Relaxed crystal structures

TiPt (P-6m2), no spin, relaxed in r2SCAN:
{"group": "P-6m2", "cell": {"a": 2.882, "c": 4.352}, "sites": [["Ti", "1a", 0, 0, 0], ["Pt", "1d", "1/3", "2/3", 0.5]]}

Ti3C2As (P63/mmc), relaxed in PBEsol:
{"group": "P6_3/mmc", "cell": {"a": 3.114, "c": 16.986}, "sites": [["Ti", "2a", 0, 0, 0], ["Ti", "4f", "1/3", "2/3", 0.1374], ["C", "4f", "1/3", "2/3", 0.574], ["As", "2b", 0, 0, 0.25]]}

Ti3SnC2 (P63/mmc), relaxed in LDA:
{"group": "P6_3/mmc", "cell": {"a": 3.091, "c": 18.345}, "sites": [["Ti", "2a", 0, 0, 0], ["Ti", "4f", "1/3", "2/3", 0.1249], ["Sn", "2b", 0, 0, 0.25], ["C", "4f", "1/3", "2/3", 0.5683]]}
